Relaxed structures from a DFT study of interstitial H near the interface of amorphous Al2O3 on β-Ga2O3(-201)

They can include metastable forms and reference structures, such as a clean host or a free molecule. Learned potentials proposed many of the starting structures, and made any amorphous part.

A periodic cell (Al48Ga60HO162, net moment 1 μB), relaxed in r2SCAN:
271
Lattice="10.5862 0 0 0.3246 10.5813 0 0 0 25.3893" pbc="T T T"
Al 0.459 9.915 0.023
Ga 5.966 8.648 0.136
Ga 3.666 6.644 0.212
Ga 9.887 2.207 0.328
Ga 7.809 0.142 0.398
Ga 1.679 4.226 0.438
O 3.402 4.808 0.775
O 5.44 6.919 0.762
O 7.596 9.074 1.016
O 0.956 2.667 1.075
O 0.399 5.509 1.059
O 8.393 6.111 1.135
O 4.768 9.943 1.071
O 9.582 0.458 1.162
O 3.866 1.893 1.227
O 8.613 3.343 1.185
O 6.142 4.04 1.186
O 6.644 1.445 1.253
O 2.602 7.685 1.269
O 10.483 8.491 1.296
O 1.845 10.424 1.301
Ga 6.42 5.877 2.033
Ga 2.059 1.591 2.228
Ga 4.31 3.782 2.165
Ga 1.031 7.187 2.244
Ga 8.681 8.034 2.186
Ga 3.193 9.263 2.182
Ga 5.055 0.793 2.45
Ga 7.228 2.883 2.531
Ga 9.345 4.99 2.468
Ga 10.832 10.108 2.628
O 2.724 3.211 3.146
O 7.108 7.352 3.13
O 4.914 5.323 3.155
O 3.309 0.376 3.289
O 7.664 4.615 3.342
O 9.88 6.726 3.251
O 5.472 2.522 3.353
O 2.06 6.021 3.406
O 4.284 8.181 3.4
O 1.486 8.83 3.4
O 9.248 9.446 3.442
O 0.619 1.073 3.475
O 10.482 3.904 3.48
O 6.456 10.241 3.492
O 8.333 1.752 3.564
Ga 3.755 6.507 3.99
Ga 5.981 8.521 4.03
Ga 1.611 4.36 4.064
Ga 7.787 0.095 4.166
Ga 10.004 2.256 4.164
Ga 9.741 6.892 5.139
Ga 3.18 0.521 5.163
Ga 5.363 2.645 5.234
Ga 7.551 4.771 5.215
Ga 1.368 8.96 5.254
O 4.889 0.945 5.711
O 7.077 3.073 5.732
O 9.267 5.199 5.7
O 0.845 7.277 5.729
O 3.062 9.426 5.743
O 4.204 3.851 5.939
O 1.465 4.487 5.925
O 6.395 5.968 5.936
O 3.647 6.613 5.881
O 8.591 8.066 5.943
O 5.851 8.711 5.905
O 7.678 0.266 5.998
O 2.047 1.721 5.957
O 9.861 2.395 5.998
O 10.777 10.176 5.973
Ga 0.495 1.137 6.994
Ga 8.097 2.03 7.025
Ga 2.662 3.257 6.977
Ga 10.278 4.149 6.994
Ga 4.841 5.387 6.952
Ga 1.885 6.24 6.968
Ga 7.042 7.492 6.966
Ga 4.085 8.357 6.959
Ga 9.224 9.593 6.994
Ga 6.245 10.482 6.987
O 9.31 0.781 8.009
O 6.533 1.451 8.006
O 0.909 2.904 7.998
O 8.72 3.579 8.013
O 3.09 5.024 7.988
O 0.337 5.666 8.006
O 5.271 7.125 7.981
O 2.516 7.784 7.967
O 7.453 9.234 7.997
O 4.705 9.893 7.989
O 1.534 0.067 8.219
O 3.714 2.193 8.205
O 5.885 4.322 8.208
O 8.078 6.425 8.213
O 10.262 8.527 8.221
Ga 3.23 0.511 8.771
Ga 5.392 2.651 8.799
Ga 7.566 4.766 8.813
Ga 9.768 6.853 8.803
Ga 1.373 8.965 8.784
Ga 5.168 7.256 9.85
Ga 9.193 0.914 9.868
Ga 0.785 3.049 9.859
Ga 2.974 5.156 9.86
Ga 7.345 9.367 9.861
O 0.303 1.362 10.419
O 2.486 3.472 10.414
O 4.667 5.588 10.442
O 6.859 7.687 10.433
O 9.035 9.812 10.427
O 3.116 0.645 10.633
O 8.034 2.119 10.637
O 10.209 4.245 10.634
O 4 8.444 10.62
O 1.249 9.098 10.644
O 6.183 10.578 10.615
O 5.288 2.779 10.663
O 7.464 4.899 10.681
O 1.82 6.345 10.665
O 9.659 6.995 10.67
Ga 1.35 0.284 11.635
Ga 6.477 1.533 11.646
Ga 4.637 9.988 11.623
Ga 3.528 2.415 11.668
Ga 8.663 3.662 11.659
Ga 5.694 4.535 11.714
Ga 0.255 5.769 11.685
Ga 7.886 6.635 11.719
Ga 2.452 7.876 11.662
Ga 10.081 8.74 11.673
O 10.705 10.29 12.645
O 4.731 1.177 12.719
O 1.986 1.81 12.654
O 6.927 3.302 12.742
O 4.127 3.958 12.681
O 6.321 6.07 12.721
O 8.525 8.177 12.679
O 2.876 9.616 12.672
O 7.512 0.458 12.848
O 9.706 2.592 12.845
O 9.114 5.417 12.783
O 0.683 7.539 12.787
O 5.673 8.921 12.841
O 1.292 4.688 12.861
O 3.455 6.853 12.955
Ga 9.214 0.909 13.348
Ga 0.82 3.007 13.392
Ga 7.36 9.359 13.411
Ga 2.963 5.156 13.458
Ga 5.154 7.277 13.468
Al 2.796 9.739 14.437
Al 4.67 1.218 14.517
Al 6.883 3.386 14.533
Al 9.139 5.494 14.602
Al 0.566 7.644 14.596
O 6.296 1.768 15.013
O 4.452 10.162 14.954
O 8.538 3.874 15.096
O 0.189 5.978 15.122
O 1.3 0.248 15.157
O 9.085 0.993 15.191
O 0.741 2.921 15.225
O 5.664 4.535 15.215
O 2.17 8.24 15.159
O 2.879 5.052 15.271
O 8.015 6.68 15.323
O 5.33 7.381 15.319
O 7.262 9.499 15.257
O 3.529 2.314 15.363
O 9.992 8.758 15.395
Al 6.431 6.077 15.92
Al 1.862 1.722 16.011
Al 7.314 0.67 16.106
Al 4.066 3.903 16.096
Al 9.647 2.729 16.213
Al 5.563 9.062 16.166
Al 10.503 10.357 16.169
Al 1.361 5.16 16.441
Al 8.464 8.299 16.417
Al 2.349 8.315 16.959
O 5.658 0.133 17.082
O 0.113 1.376 17.128
O 7.98 2.233 17.103
O 10.482 4.178 17.184
O 8.734 10.195 17.226
O 1.515 6.787 17.345
O 6.753 8.082 17.334
O 3.954 9.059 17.271
O 2.652 4.178 17.44
O 6.926 5.249 17.396
O 1.041 9.453 17.456
O 2.612 1.045 17.557
O 5.098 3.511 17.67
O 9.314 7.194 17.702
Al 4.103 0.155 17.927
Al 6.977 3.41 18.093
Al 1.082 0.425 18.28
Al 8.208 5.95 18.355
Al 3.82 4.122 18.722
Al 0.331 7.429 18.673
Al 7.804 0.567 18.791
Al 10.224 4.11 18.913
O 8.47 4.265 18.987
Al 6.636 8.288 19.1
O 6.63 1.934 19.198
O 10.722 5.749 19.549
O 2.111 7.914 19.621
O 4.378 0.465 19.691
O 4.188 5.57 19.66
O 7.476 6.813 19.716
O 4.932 8.353 19.71
O 7.552 9.652 19.689
O 9.156 0.695 19.869
O 0.476 2.88 19.857
O 10.304 8.586 19.914
O 1.181 0.174 19.951
O 3.518 2.961 20.028
Al 3.615 7.186 20.097
Al 5.226 2.082 20.299
Al 1.95 3.066 20.815
Al 1.232 9.105 20.841
Al 9.06 9.613 20.841
Al 4.403 9.716 20.789
Al 10.536 1.275 20.886
O 5.856 3.764 20.977
Al 5.043 5.334 21.333
Al 0.343 5.823 21.292
Al 7.997 6.502 21.381
O 1.685 4.658 21.67
O 9.251 5.24 21.821
O 4.1 6.879 21.79
O 2.912 9.428 21.765
O 8.648 8.036 21.913
O 10.608 10.242 21.906
O 5.439 1.546 22.038
O 1.589 1.821 21.951
O 0.915 7.324 21.992
O 6.423 6.256 22.089
O 5.54 9.351 22.081
O 9.508 2.209 22.221
O 8.155 10.55 22.289
Al 6.181 0.085 22.733
Al 5.7 3.21 22.732
O 4.336 4.434 22.802
Al 5.49 7.669 22.819
Al 8.938 3.741 22.88
Al 9.268 0.635 23.199
Al 2.666 4.757 23.166
O 7.241 3.698 23.547
Al 3.104 9.404 23.55
Al 1.752 1.706 23.671
Al 0.982 7.367 23.724
Al 8.635 8.291 23.66
O 6.915 8.011 23.983
O 3.076 0.524 24.098
O 2.125 3.383 24.153
O 2.199 6.127 24.204
O 9.868 7.038 24.223
O 4.28 8.172 24.179
O 0.253 1.015 24.346
O 1.532 8.945 24.254
O 9.815 4.156 24.37
O 9.425 9.715 24.384
O 5.899 0.02 24.481
O 5.222 2.553 24.513
O 8.271 1.619 24.622
H 4.667 3.248 24.91
Al 4.471 0.867 25.215
Al 7.057 2.95 25.288
Al 9.602 5.653 25.277

A periodic cell (Al48Ga60HO162, net moment 1 μB), relaxed in r2SCAN:
271
Lattice="10.5862 0 0 0.3246 10.5813 0 0 0 25.3893" pbc="T T T"
Al 0.468 9.937 0.031
Ga 3.574 6.66 0.123
Ga 5.962 8.838 0.069
Ga 9.885 2.272 0.328
Ga 7.879 0.162 0.455
Ga 1.701 4.215 0.46
O 5.538 6.819 0.663
O 3.395 4.867 0.774
O 7.601 9.085 1.002
O 0.992 2.652 1.075
O 0.409 5.506 1.06
O 4.757 9.948 1.092
O 9.616 0.478 1.177
O 6.659 1.43 1.248
O 3.886 1.913 1.23
O 6.225 4.018 1.164
O 8.386 6.126 1.155
O 2.635 7.689 1.278
O 10.498 8.49 1.296
O 1.856 10.422 1.306
O 8.825 3.385 1.411
Ga 4.35 3.767 2.075
Ga 2.081 1.598 2.239
Ga 6.545 5.797 2.186
Ga 8.699 8.023 2.172
Ga 3.21 9.278 2.186
Ga 1.049 7.186 2.257
Ga 5.074 0.798 2.425
Ga 7.292 2.868 2.488
Ga 9.428 4.932 2.483
Ga 10.854 10.109 2.638
O 2.772 3.222 3.131
O 4.939 5.317 3.114
O 7.123 7.371 3.138
O 9.902 6.71 3.25
O 3.328 0.382 3.292
O 5.519 2.527 3.327
O 7.689 4.63 3.376
O 2.089 6.022 3.413
O 4.319 8.166 3.37
O 1.506 8.824 3.402
O 9.26 9.442 3.431
O 0.645 1.067 3.489
O 6.472 10.248 3.489
O 8.351 1.745 3.591
O 10.55 3.909 3.569
Ga 3.788 6.5 3.979
Ga 5.992 8.54 4.035
Ga 1.683 4.354 4.09
Ga 7.803 0.088 4.173
Ga 10.029 2.252 4.172
Ga 9.761 6.885 5.137
Ga 3.2 0.525 5.165
Ga 5.385 2.649 5.199
Ga 7.58 4.758 5.253
Ga 1.389 8.955 5.259
O 4.909 0.953 5.708
O 7.09 3.065 5.747
O 9.291 5.2 5.726
O 0.864 7.272 5.732
O 3.086 9.423 5.732
O 4.228 3.848 5.933
O 1.504 4.49 5.946
O 6.414 5.967 5.937
O 3.674 6.611 5.873
O 8.609 8.061 5.942
O 5.866 8.713 5.906
O 7.693 0.257 6.005
O 2.065 1.722 5.961
O 9.878 2.388 6.01
O 10.795 10.171 5.975
Ga 0.511 1.135 6.996
Ga 8.115 2.023 7.03
Ga 2.689 3.255 6.984
Ga 10.302 4.142 7.005
Ga 4.859 5.384 6.951
Ga 1.905 6.235 6.97
Ga 7.059 7.491 6.968
Ga 4.104 8.355 6.955
Ga 9.24 9.587 6.996
Ga 6.261 10.485 6.987
O 9.325 0.774 8.013
O 6.553 1.443 8.017
O 0.927 2.899 8.004
O 8.737 3.574 8.02
O 3.117 5.024 7.992
O 0.359 5.661 8.018
O 5.287 7.124 7.98
O 2.533 7.783 7.962
O 7.465 9.228 7.997
O 4.72 9.893 7.986
O 1.55 0.062 8.217
O 3.732 2.191 8.209
O 5.902 4.32 8.209
O 8.093 6.422 8.214
O 10.278 8.521 8.221
Ga 3.245 0.509 8.772
Ga 5.411 2.648 8.799
Ga 7.582 4.763 8.816
Ga 9.784 6.848 8.803
Ga 1.387 8.962 8.783
Ga 5.173 7.256 9.848
Ga 9.197 0.913 9.869
Ga 0.79 3.048 9.862
Ga 2.981 5.156 9.862
Ga 7.348 9.366 9.859
O 0.308 1.361 10.419
O 2.492 3.473 10.414
O 4.673 5.59 10.443
O 6.863 7.687 10.433
O 9.038 9.81 10.426
O 3.119 0.645 10.632
O 8.037 2.117 10.636
O 10.212 4.244 10.634
O 4.003 8.445 10.616
O 1.253 9.097 10.641
O 6.184 10.577 10.612
O 5.293 2.779 10.662
O 7.469 4.899 10.682
O 1.824 6.344 10.663
O 9.663 6.994 10.669
Ga 1.352 0.283 11.634
Ga 6.479 1.532 11.644
Ga 4.639 9.988 11.622
Ga 3.53 2.415 11.667
Ga 8.665 3.661 11.66
Ga 5.696 4.533 11.713
Ga 0.257 5.769 11.684
Ga 7.888 6.634 11.717
Ga 2.453 7.877 11.659
Ga 10.082 8.739 11.67
O 10.705 10.288 12.643
O 4.73 1.175 12.716
O 1.986 1.81 12.653
O 6.926 3.3 12.739
O 4.127 3.959 12.678
O 6.322 6.069 12.719
O 8.527 8.176 12.678
O 2.873 9.615 12.669
O 7.512 0.456 12.844
O 9.707 2.59 12.843
O 9.113 5.417 12.779
O 0.681 7.538 12.785
O 5.674 8.92 12.838
O 1.292 4.687 12.858
O 3.455 6.854 12.951
Ga 9.213 0.907 13.347
Ga 0.819 3.007 13.391
Ga 7.361 9.357 13.409
Ga 2.963 5.157 13.454
Ga 5.153 7.277 13.461
Al 2.783 9.739 14.435
Al 4.659 1.216 14.514
Al 6.875 3.384 14.53
Al 9.128 5.495 14.598
Al 0.552 7.646 14.592
O 4.44 10.16 14.948
O 6.285 1.765 15.006
O 8.528 3.876 15.087
O 10.763 5.98 15.118
O 1.286 0.25 15.152
O 9.074 0.992 15.188
O 0.73 2.925 15.224
O 5.654 4.531 15.208
O 2.155 8.241 15.155
O 2.871 5.058 15.266
O 8.002 6.68 15.318
O 5.321 7.379 15.313
O 7.254 9.496 15.254
O 3.517 2.313 15.356
O 9.977 8.76 15.394
Al 6.419 6.073 15.911
Al 1.848 1.724 16.006
Al 7.299 0.673 16.105
Al 4.051 3.903 16.089
Al 9.63 2.732 16.21
Al 5.551 9.059 16.159
Al 10.488 10.359 16.168
Al 1.344 5.16 16.436
Al 8.447 8.3 16.414
Al 2.33 8.313 16.955
O 5.639 0.132 17.068
O 0.095 1.378 17.126
O 7.963 2.246 17.087
O 10.459 4.182 17.18
O 8.714 10.202 17.231
O 1.496 6.787 17.345
O 6.737 8.087 17.334
O 3.936 9.053 17.26
O 2.625 4.172 17.427
O 6.907 5.254 17.393
O 2.593 1.042 17.547
O 1.024 9.453 17.456
O 5.076 3.519 17.663
O 9.294 7.199 17.698
Al 4.082 0.149 17.908
Al 6.957 3.412 18.086
Al 1.066 0.428 18.279
Al 8.188 5.954 18.354
Al 3.79 4.123 18.712
Al 0.308 7.435 18.672
Al 7.777 0.561 18.796
Al 10.195 4.112 18.908
O 8.443 4.267 18.986
Al 6.613 8.288 19.1
O 6.603 1.93 19.175
O 10.688 5.754 19.544
O 2.083 7.919 19.623
O 4.346 0.456 19.662
O 4.155 5.571 19.652
O 7.462 6.819 19.717
O 4.908 8.351 19.706
O 7.522 9.652 19.701
O 9.119 0.697 19.885
O 0.439 2.88 19.853
O 10.271 8.589 19.917
O 1.145 0.177 19.951
O 3.471 2.953 20
Al 3.59 7.187 20.09
Al 5.19 2.083 20.269
Al 1.917 3.071 20.804
Al 1.204 9.109 20.84
Al 4.385 9.723 20.781
Al 10.504 1.282 20.89
Al 9.031 9.618 20.852
O 5.798 3.739 20.971
Al 5.008 5.312 21.326
Al 0.309 5.826 21.287
Al 7.971 6.503 21.385
O 1.646 4.663 21.658
O 9.225 5.247 21.832
O 4.07 6.882 21.783
O 2.895 9.435 21.766
O 1.555 1.83 21.944
O 8.605 8.045 21.934
O 10.579 10.244 21.914
O 5.367 1.501 21.971
O 0.872 7.335 21.983
O 6.389 6.25 22.075
O 5.525 9.331 22.074
O 9.48 2.213 22.232
O 8.123 10.56 22.318
Al 6.137 0.099 22.713
Al 5.598 3.161 22.759
O 4.278 4.439 22.772
Al 5.455 7.659 22.784
Al 8.883 3.741 22.888
Al 9.248 0.646 23.21
Al 2.623 4.751 23.157
O 7.187 3.718 23.495
Al 3.083 9.422 23.55
Al 1.716 1.724 23.665
Al 0.936 7.384 23.711
Al 8.602 8.292 23.683
O 6.877 7.935 24.015
O 3.034 0.541 24.093
O 2.05 3.405 24.146
O 2.161 6.147 24.174
O 9.836 7.034 24.236
O 4.257 8.154 24.192
O 0.226 1.023 24.348
O 1.515 8.947 24.256
O 5.264 2.446 24.405
O 9.751 4.135 24.401
O 9.404 9.725 24.401
O 6.143 10.525 24.459
O 8.256 1.668 24.673
Al 4.46 1.014 25.126
Al 6.824 2.874 25.15
Al 9.588 5.643 25.299
H 6.075 6.488 25.307

A periodic cell (Al48Ga60HO162, charge +1), relaxed in r2SCAN:
271
Lattice="10.5862 0 0 0.3246 10.5813 0 0 0 25.3893" pbc="T T T"
H 3.951 4.199 -0.002
Al 0.464 9.942 0.032
Ga 3.674 6.831 0.085
Ga 5.993 8.708 0.128
Ga 7.836 0.15 0.422
Ga 9.87 2.238 0.359
Ga 1.598 4.231 0.379
O 3.473 4.715 0.685
O 5.429 6.935 0.728
O 0.427 5.537 1.045
O 7.615 9.081 1.036
O 0.992 2.661 1.069
O 4.766 9.94 1.106
O 9.598 0.465 1.185
O 6.185 4.018 1.195
O 8.389 6.125 1.163
O 6.65 1.433 1.283
O 3.89 1.908 1.27
O 2.617 7.67 1.291
O 10.492 8.487 1.311
O 1.856 10.421 1.317
O 8.791 3.387 1.391
Ga 6.42 5.878 2.002
Ga 2.076 1.584 2.235
Ga 8.687 8.015 2.19
Ga 3.211 9.267 2.192
Ga 4.377 3.678 2.263
Ga 1.032 7.186 2.255
Ga 5.079 0.748 2.431
Ga 7.282 2.876 2.509
Ga 9.343 4.942 2.497
Ga 10.843 10.099 2.638
O 4.899 5.313 3.109
O 7.098 7.342 3.124
O 2.743 3.208 3.17
O 3.322 0.372 3.306
O 9.889 6.701 3.258
O 5.513 2.495 3.382
O 7.649 4.617 3.374
O 2.079 5.999 3.383
O 4.293 8.17 3.412
O 1.498 8.818 3.409
O 0.633 1.069 3.481
O 10.515 3.908 3.54
O 9.261 9.427 3.455
O 6.47 10.225 3.513
O 8.341 1.737 3.597
Ga 3.763 6.498 3.978
Ga 5.989 8.51 4.035
Ga 1.634 4.357 4.086
Ga 7.803 0.078 4.176
Ga 10.017 2.249 4.167
Ga 9.754 6.874 5.144
Ga 3.195 0.509 5.173
Ga 7.563 4.756 5.232
Ga 5.394 2.619 5.261
Ga 1.382 8.945 5.263
O 4.904 0.925 5.723
O 9.277 5.189 5.716
O 0.863 7.256 5.718
O 3.076 9.412 5.742
O 7.098 3.06 5.755
O 4.224 3.834 5.936
O 1.492 4.48 5.937
O 6.403 5.955 5.938
O 3.661 6.593 5.867
O 8.603 8.049 5.94
O 5.864 8.691 5.905
O 7.692 0.246 6.007
O 2.063 1.712 5.959
O 9.88 2.382 6.004
O 10.791 10.162 5.973
Ga 0.509 1.126 6.997
Ga 8.117 2.014 7.035
Ga 2.68 3.245 6.986
Ga 10.291 4.135 7.001
Ga 4.852 5.374 6.956
Ga 1.898 6.226 6.969
Ga 7.054 7.477 6.971
Ga 4.1 8.343 6.956
Ga 9.236 9.578 6.998
Ga 6.262 10.465 6.995
O 9.325 0.767 8.009
O 6.547 1.437 8.006
O 0.925 2.894 7.997
O 8.736 3.566 8.017
O 3.108 5.014 7.986
O 0.349 5.655 8.001
O 5.278 7.112 7.977
O 2.525 7.773 7.952
O 7.464 9.216 7.996
O 4.718 9.878 7.985
O 1.553 0.05 8.207
O 3.734 2.176 8.197
O 5.901 4.304 8.2
O 8.093 6.407 8.204
O 10.28 8.507 8.207
Ga 3.245 0.497 8.771
Ga 5.408 2.637 8.802
Ga 7.579 4.752 8.814
Ga 9.779 6.84 8.802
Ga 1.385 8.953 8.782
Ga 9.201 0.906 9.872
Ga 0.793 3.041 9.863
Ga 2.983 5.149 9.863
Ga 5.174 7.25 9.851
Ga 7.351 9.358 9.865
O 0.316 1.351 10.402
O 2.499 3.462 10.397
O 4.679 5.578 10.426
O 6.869 7.675 10.417
O 9.047 9.799 10.409
O 3.124 0.637 10.624
O 8.038 2.114 10.622
O 10.215 4.241 10.62
O 1.825 6.342 10.648
O 4.004 8.441 10.605
O 1.257 9.09 10.633
O 6.187 10.574 10.601
O 5.296 2.771 10.656
O 7.472 4.892 10.673
O 9.667 6.988 10.66
Ga 1.356 0.279 11.632
Ga 6.484 1.527 11.645
Ga 4.643 9.983 11.621
Ga 3.534 2.41 11.665
Ga 8.669 3.657 11.656
Ga 5.7 4.529 11.712
Ga 0.26 5.765 11.682
Ga 7.891 6.629 11.716
Ga 2.457 7.871 11.658
Ga 10.087 8.735 11.669
O 1.988 1.809 12.639
O 10.708 10.287 12.629
O 4.736 1.171 12.709
O 6.932 3.296 12.731
O 4.129 3.957 12.665
O 6.323 6.068 12.705
O 8.528 8.175 12.663
O 2.88 9.611 12.662
O 7.522 0.447 12.83
O 9.716 2.582 12.827
O 1.301 4.68 12.844
O 9.12 5.412 12.771
O 0.688 7.535 12.777
O 5.683 8.912 12.824
O 3.463 6.845 12.938
Ga 9.219 0.904 13.348
Ga 0.823 3.004 13.389
Ga 7.366 9.354 13.41
Ga 2.967 5.152 13.455
Ga 5.158 7.275 13.462
Al 2.796 9.738 14.432
Al 4.671 1.215 14.513
Al 6.886 3.384 14.528
Al 9.14 5.494 14.597
Al 0.566 7.645 14.592
O 4.454 10.158 14.94
O 6.3 1.763 14.996
O 1.298 0.25 15.144
O 8.542 3.872 15.08
O 0.191 5.978 15.111
O 9.084 0.992 15.184
O 0.74 2.922 15.217
O 5.665 4.533 15.201
O 2.17 8.239 15.151
O 7.264 9.497 15.25
O 2.88 5.054 15.264
O 8.013 6.681 15.308
O 5.331 7.38 15.308
O 3.529 2.315 15.35
O 9.99 8.761 15.387
Al 6.431 6.074 15.908
Al 1.861 1.722 16
Al 7.31 0.674 16.105
Al 4.064 3.904 16.092
Al 9.643 2.732 16.209
Al 5.562 9.061 16.16
Al 10.497 10.358 16.168
Al 1.359 5.164 16.44
Al 8.459 8.303 16.412
Al 2.348 8.316 16.953
O 5.654 0.138 17.065
O 0.108 1.378 17.12
O 7.975 2.242 17.09
O 10.475 4.182 17.178
O 8.729 10.202 17.226
O 1.51 6.792 17.343
O 6.748 8.088 17.33
O 3.953 9.06 17.262
O 2.646 4.183 17.433
O 6.924 5.255 17.386
O 2.609 1.047 17.543
O 1.039 9.455 17.454
O 5.092 3.522 17.662
O 9.307 7.204 17.693
Al 4.101 0.159 17.912
Al 6.97 3.415 18.084
Al 1.083 0.432 18.271
Al 8.202 5.957 18.349
Al 3.813 4.128 18.718
Al 0.32 7.442 18.666
Al 7.788 0.57 18.794
Al 10.207 4.118 18.905
O 8.456 4.27 18.984
Al 6.629 8.289 19.098
O 6.617 1.941 19.187
O 10.692 5.763 19.541
O 2.105 7.923 19.63
O 4.368 0.464 19.67
O 4.182 5.57 19.669
O 7.477 6.819 19.712
O 4.927 8.35 19.718
O 7.538 9.655 19.696
O 1.158 0.197 19.947
O 9.128 0.703 19.89
O 0.448 2.887 19.856
O 10.298 8.597 19.917
O 3.495 2.959 20.011
Al 3.608 7.186 20.105
Al 5.214 2.083 20.295
Al 1.933 3.072 20.796
Al 1.228 9.13 20.826
Al 9.048 9.621 20.844
Al 4.406 9.728 20.781
Al 10.513 1.293 20.887
O 5.812 3.739 21.008
Al 5.037 5.321 21.343
Al 0.315 5.838 21.282
Al 7.989 6.507 21.378
O 1.662 4.676 21.639
O 9.238 5.249 21.84
O 4.079 6.876 21.806
O 2.905 9.457 21.757
O 8.644 8.043 21.914
O 10.6 10.255 21.916
O 5.396 1.505 22.011
O 1.568 1.845 21.951
O 0.906 7.319 22.006
O 6.412 6.265 22.075
O 5.528 9.347 22.086
O 9.491 2.222 22.245
O 8.142 10.547 22.33
Al 6.158 0.086 22.748
Al 5.619 3.166 22.784
O 4.306 4.46 22.818
Al 5.49 7.672 22.801
Al 8.9 3.752 22.902
Al 2.642 4.811 23.111
Al 9.266 0.65 23.206
O 7.206 3.718 23.528
Al 3.086 9.462 23.532
Al 1.729 1.743 23.668
Al 0.963 7.393 23.729
Al 8.622 8.317 23.655
O 6.908 8.002 23.985
O 3.052 0.568 24.109
O 2.077 3.447 24.124
O 2.217 6.159 24.224
O 9.857 7.06 24.241
O 4.251 8.204 24.163
O 1.533 8.963 24.266
O 0.239 1.04 24.362
O 9.791 4.164 24.41
O 9.42 9.737 24.407
O 5.242 2.492 24.46
O 6.197 10.539 24.509
O 8.255 1.674 24.691
Al 4.49 0.995 25.156
Al 6.838 2.892 25.179
Al 9.58 5.675 25.294
